Relaxed structures: HfTaGaC

Films of HfTaGaC were cut with (10-10) or (11-20) faces. Each has the bulk's composition, and bare surfaces. The in-plane lattice was held at the bulk's, and all atoms relaxed.

The (10-10) surface of HfTaGaC (P-3m1), 13.7 Å film, relaxed in r2SCAN:
40
Lattice="3.194 0 0 0 13.7068 0 0 0 25.8235" pbc="T T F"
Hf 0 1.806 6.578
Ga 0 10.145 6.714
Ta 0 5.355 6.865
C 1.597 0.442 7.163
C 1.597 6.663 7.386
Hf 0 12.72 8.01
Ta 0 7.88 8.264
Ga 0 3.525 8.713
Ga 1.597 10.223 9.096
Hf 1.597 1.335 9.282
Ta 1.597 5.635 9.431
C 0 13.698 10.083
C 0 6.9 10.22
Hf 1.597 12.44 10.959
Ta 1.597 8.093 11.079
Ga 1.597 3.488 11.183
Hf 0 1.245 12.008
Ta 0 5.657 12.039
Ga 0 10.23 11.99
C 1.597 0 12.912
C 1.597 6.853 12.912
Ga 0 3.477 13.834
Ta 0 8.05 13.785
Hf 0 12.461 13.816
Ga 1.597 10.218 14.641
Ta 1.597 5.614 14.744
Hf 1.597 1.266 14.864
C 0 6.807 15.604
C 0 0.008 15.74
Ta 1.597 8.072 16.392
Hf 1.597 12.372 16.541
Ga 1.597 3.484 16.727
Ga 0 10.181 17.11
Ta 0 5.827 17.56
Hf 0 0.987 17.814
C 1.597 7.044 18.438
C 1.597 13.265 18.661
Ta 0 8.352 18.959
Ga 0 3.562 19.11
Hf 0 11.901 19.246

The (10-10) surface of HfTaGaC (P-3m1), 13.7 Å film, relaxed in PBEsol:
40
Lattice="3.1735 0 0 0 13.6624 0 0 0 25.8235" pbc="T T F"
Hf 0 1.77 6.612
Ga 0 10.116 6.761
Ta 0 5.357 6.884
C 1.587 0.407 7.203
C 1.587 6.66 7.41
Hf 0 12.674 8.059
Ta 0 7.858 8.304
Ga 0 3.513 8.716
Ga 1.587 10.191 9.15
Hf 1.587 1.333 9.296
Ta 1.587 5.618 9.435
C 0 0.002 10.104
C 0 6.865 10.237
Hf 1.587 12.412 10.981
Ta 1.587 8.057 11.093
Ga 1.587 3.479 11.193
Hf 0 1.245 12.013
Ta 0 5.64 12.044
Ga 0 10.2 11.981
C 1.587 0 12.912
C 1.587 6.831 12.912
Ga 0 3.462 13.843
Ta 0 8.022 13.78
Hf 0 12.418 13.811
Ga 1.587 10.184 14.631
Ta 1.587 5.606 14.731
Hf 1.587 1.25 14.842
C 0 6.797 15.587
C 0 13.66 15.72
Ta 1.587 8.044 16.388
Hf 1.587 12.329 16.527
Ga 1.587 3.472 16.673
Ga 0 10.15 17.107
Ta 0 5.804 17.519
Hf 0 0.989 17.765
C 1.587 7.002 18.414
C 1.587 13.255 18.62
Ta 0 8.305 18.94
Ga 0 3.547 19.062
Hf 0 11.892 19.211

The (11-20) surface of HfTaGaC (P-3m1), 7.9 Å film, relaxed in r2SCAN:
40
Lattice="13.7068 0 0 0 5.5322 0 0 0 19.346" pbc="T T F"
Hf 12.534 1.006 6.4
Hf 1.172 4.526 6.4
C 0 2.766 6.496
Ta 7.906 0.969 6.626
C 6.853 2.766 6.618
Ta 5.801 4.563 6.626
Ga 3.501 0.535 6.891
Ga 10.205 4.998 6.891
Ga 10.199 1.92 7.926
Ga 3.507 3.612 7.926
C 0 0 7.989
Hf 1.275 1.853 8.013
Hf 12.432 3.679 8.013
Ta 5.622 1.824 8.077
Ta 8.085 3.708 8.077
C 6.853 0 8.165
Ta 8.069 0.935 9.673
Hf 12.43 0.911 9.673
Ga 3.471 1.006 9.673
C 0 2.766 9.673
C 6.853 2.766 9.673
Ga 10.236 4.526 9.673
Hf 1.277 4.621 9.673
Ta 5.638 4.597 9.673
C 6.853 0 11.181
Ta 5.622 1.824 11.269
Hf 1.275 1.853 11.333
Ta 8.085 3.708 11.269
Hf 12.432 3.679 11.333
C 0 0 11.357
Ga 10.199 1.92 11.42
Ga 3.507 3.612 11.42
Ga 3.501 0.535 12.455
Ga 10.205 4.998 12.455
Ta 7.906 0.969 12.72
C 6.853 2.766 12.728
Ta 5.801 4.563 12.72
Hf 12.534 1.006 12.946
C 0 2.766 12.85
Hf 1.172 4.526 12.946

The (11-20) surface of HfTaGaC (P-3m1), 7.9 Å film, relaxed in PBEsol:
40
Lattice="13.6624 0 0 0 5.4966 0 0 0 19.346" pbc="T T F"
Hf 12.48 0.991 6.448
Hf 1.182 4.506 6.448
C 0 2.748 6.507
Ta 7.893 0.969 6.644
C 6.831 2.748 6.619
Ta 5.769 4.528 6.644
Ga 3.495 0.562 6.901
Ga 10.168 4.935 6.901
Ga 10.167 1.909 7.938
Ga 3.495 3.587 7.938
C 0 0 8.006
Hf 1.264 1.846 8.025
Hf 12.398 3.65 8.025
Ta 5.616 1.812 8.096
Ta 8.047 3.684 8.096
C 6.831 0 8.164
Ta 8.042 0.928 9.673
Hf 12.396 0.906 9.673
Ga 3.457 1.004 9.673
C 0 2.748 9.673
C 6.831 2.748 9.673
Ga 10.206 4.493 9.673
Hf 1.266 4.59 9.673
Ta 5.62 4.568 9.673
C 6.831 0 11.182
C 0 0 11.34
Hf 1.264 1.846 11.321
Ta 5.616 1.812 11.25
Ta 8.047 3.684 11.25
Hf 12.398 3.65 11.321
Ga 10.167 1.909 11.408
Ga 3.495 3.587 11.408
Ga 3.495 0.562 12.445
Ga 10.168 4.935 12.445
Ta 7.893 0.969 12.702
C 6.831 2.748 12.727
Ta 5.769 4.528 12.702
C 0 2.748 12.839
Hf 12.48 0.991 12.898
Hf 1.182 4.506 12.898
